Relaxed crystal structures

Na2CaS2 (Pbcn), relaxed in r2SCAN:
{"group": "Pbcn", "cell": {"a": 9.927, "b": 7.045, "c": 7.245}, "sites": [["Na", "8d", 0.1437, 0.0958, 0.1134], ["Ca", "4c", 0, 0.5377, 0.25], ["S", "8d", 0.1156, 0.2655, 0.4699]]}

Na5InS4 (I-42d), relaxed in r2SCAN:
{"group": "I-42d", "cell": {"a": 12.336, "c": 7.027}, "sites": [["In", "4a", 0, 0, 0], ["Na", "4b", 0, 0, 0.5], ["Na", "8d", 0.0164, 0.25, 0.125], ["Na", "8d", 0.7486, 0.25, 0.125], ["S", "16e", 0.1507, 0.0791, 0.1853]]}

Na2PbS2 (Pbcn), relaxed in r2SCAN:
{"group": "Pbcn", "cell": {"a": 9.981, "b": 6.526, "c": 7.778}, "sites": [["Na", "8d", 0.1444, 0.088, 0.098], ["Pb", "4c", 0, 0.5754, 0.25], ["S", "8d", 0.1339, 0.2806, 0.4147]]}

Na2CdS2 (P21/c), relaxed in r2SCAN:
{"group": "P2_1/n", "cell": {"a": 9.526, "b": 7.036, "c": 6.972, "beta": 91.44}, "sites": [["Na", "4e", 0.846, 0.3731, 0.0907], ["Na", "4e", 0.9746, 0.2569, 0.5376], ["Cd", "4e", 0.1417, 0.0904, 0.1259], ["S", "4e", 0.1333, 0.435, 0.2507], ["S", "4e", 0.8913, -0.0017, 0.2299]]}

Na2CdS2 (P42/nmc), relaxed in r2SCAN:
{"group": "P4_2/nmc", "origin": 1, "cell": {"a": 4.415, "c": 12.248}, "sites": [["Na", "4c", 0, 0, 0.2682], ["Cd", "2a", 0, 0, 0], ["S", "4d", 0, 0.5, 0.1154]]}
